Relaxed structures: Ge/GaAs0.5Sb0.5 on In0.1875Al0.25Ga0.5625As(110)

Each layer is strained to the substrate's lattice, and an alloy is one quasirandom cell.

Bulk Ge, strained in its (110) plane (Ge), relaxed in r2SCAN+rVV10:
{"group": "Imma", "cell": {"a": 3.972, "b": 4.056, "c": 5.736}, "sites": [["Ge", "4e", 0, 0.25, 0.1237]]}

Bulk GaAs0.5Sb0.5, strained in its (110) plane (8 As, 16 Ga and 8 Sb atoms), relaxed in r2SCAN+rVV10:
32
Lattice="8.1119 0 0 0 11.472 0 0 0 8.4446" pbc="T T T"
Ga 3.95 0.02 0.945
Ga 0.085 0.122 1.045
As 2 4.228 1.033
As 6.121 4.236 1.019
Ga 4.055 5.55 1.048
Ga 0.013 5.65 0.965
As 1.983 10.087 1.007
Sb 6.107 10.061 1.021
Ga 2.022 8.741 3.039
Sb 4.038 1.449 3.146
As 0.039 1.47 3.13
Ga 6.193 2.883 3.05
Sb 0.035 7.107 3.147
Sb 4.013 7.104 3.13
Ga 1.939 2.97 3.166
Ga 6.08 8.627 3.175
Ga 0.01 0.224 5.275
As 1.983 4.221 5.311
Sb 6.105 4.241 5.293
Ga 3.93 5.649 5.275
Sb 1.999 10.065 5.302
Sb 6.121 10.072 5.323
Ga 4.054 0.125 5.411
Ga 0.104 5.748 5.389
As 0.023 1.471 7.415
As 4.024 1.484 7.434
Ga 2.013 2.883 7.402
As 0.051 7.09 7.431
Sb 4.03 7.102 7.417
Ga 6.207 8.503 7.393
Ga 6.089 2.803 7.485
Ga 1.929 8.623 7.494

A superlattice of the two layers (16 As, 32 Ga, 64 Ge and 16 Sb atoms), relaxed in r2SCAN:
128
Lattice="8.1119 0 0 0 11.472 0 0 0 32.7758" pbc="T T T"
Ge 0.003 0.032 0.996
Ge 2.021 4.303 0.961
Ge 6.096 4.299 0.987
Ge 0.004 5.723 1.03
Ge 2.01 10.085 0.971
Ge 6.104 10.073 0.955
Ge 4.054 11.469 0.99
Ge 4.057 5.667 1.108
Ge 4.06 1.492 2.955
Ge 8.109 1.5 2.974
Ge 2.024 2.902 2.972
Ge 6.089 2.911 2.999
Ge 4.06 7.241 2.988
Ge 8.11 7.247 2.963
Ge 2.028 8.661 2.975
Ge 6.085 8.671 2.972
Ge 4.056 0.039 4.947
Ge 0.001 5.779 4.944
Ge 0.001 0.031 4.953
Ge 2.031 4.359 4.956
Ge 6.081 4.363 4.977
Ge 4.056 5.788 4.97
Ge 2.031 10.088 4.974
Ge 6.082 10.09 4.971
Ge 0.001 1.491 6.941
Ge 4.055 1.493 6.934
Ge 2.028 2.914 6.948
Ge 0.002 7.22 6.938
Ge 6.085 2.912 6.96
Ge 4.055 7.223 6.959
Ge 2.028 8.644 6.963
Ge 6.085 8.64 6.951
Ge 0 0.046 8.936
Ge 4.056 0.044 8.922
Ge 2.027 4.35 8.947
Ge 0.001 5.775 8.926
Ge 4.056 5.772 8.938
Ge 2.027 10.097 8.948
Ge 6.085 10.098 8.926
Ge 6.086 4.352 8.953
Ge 4.059 1.482 10.915
Ge 8.109 1.48 10.939
Ge 2.028 2.897 10.938
Ge 6.084 2.906 10.946
Ge 4.058 7.233 10.909
Ge 8.109 7.231 10.904
Ge 2.028 8.649 10.937
Ge 6.084 8.655 10.91
Ge 0 0.042 12.941
Ge 4.056 0.051 12.912
Ge 2.031 4.378 12.905
Ge 6.081 4.373 12.926
Ge 0.006 5.783 12.883
Ge 4.05 5.793 12.889
Ge 2.031 10.102 12.93
Ge 6.081 10.095 12.903
Ge 6.087 8.537 14.799
Ge 0.018 1.479 14.941
Ge 4.039 1.477 14.913
Ge 2.026 2.891 14.864
Ge 6.086 2.859 14.872
Ge 0.01 7.166 14.9
Ge 4.045 7.161 14.917
Ge 2.022 8.599 14.883
Ga 3.952 0.012 16.847
Ga 4.055 5.631 16.818
Ga 0.003 5.666 16.818
Ga 0.094 0.096 16.948
As 2.012 4.248 16.932
As 6.102 4.245 16.899
As 2.005 10.032 16.903
Sb 6.097 10.029 16.947
Ga 6.183 2.84 18.92
Ga 2.025 8.673 18.932
As 0.04 1.429 19.034
Sb 4.01 7.035 19.013
Sb 4.033 1.402 19.062
Ga 1.945 2.933 19.054
Sb 0.043 7.035 19.055
Ga 6.082 8.543 19.07
Ga 0.007 0.185 21.172
As 1.982 4.17 21.205
Sb 6.109 4.188 21.173
Ga 3.931 5.591 21.165
Sb 1.994 10.023 21.18
Sb 6.122 10.026 21.199
Ga 4.053 0.076 21.318
Ga 0.105 5.696 21.298
As 0.024 1.418 23.311
As 4.026 1.432 23.337
Ga 2.014 2.829 23.289
As 0.048 7.045 23.33
Sb 4.03 7.057 23.299
Ga 6.206 8.461 23.274
Ga 6.091 2.748 23.364
Ga 1.927 8.576 23.367
As 6.119 4.191 25.334
Ga 0.01 5.604 25.307
As 1.985 10.034 25.326
Ga 3.951 11.441 25.289
Ga 0.084 0.066 25.378
As 1.999 4.185 25.354
Ga 4.055 5.504 25.378
Sb 6.105 10.005 25.359
As 0.04 1.427 27.446
Ga 6.191 2.833 27.357
Ga 2.023 8.689 27.353
Sb 4.034 1.404 27.485
Ga 1.938 2.928 27.479
Sb 4.01 7.047 27.472
Sb 0.038 7.054 27.493
Ga 6.079 8.567 27.512
Ga 0.005 0.174 29.581
As 1.976 4.16 29.631
Sb 6.109 4.172 29.602
Ga 3.935 5.577 29.618
Sb 1.992 10.013 29.604
Ga 4.055 0.062 29.741
Ga 0.093 5.693 29.74
Sb 6.124 10.018 29.655
As 0.012 1.434 31.719
Ga 2.023 2.87 31.75
Sb 4.043 7.114 31.717
As 4.044 1.435 31.762
Ga 6.088 2.806 31.833
As 0.026 7.097 31.762
Ga 1.928 8.618 31.82
Ga 6.197 8.575 31.821
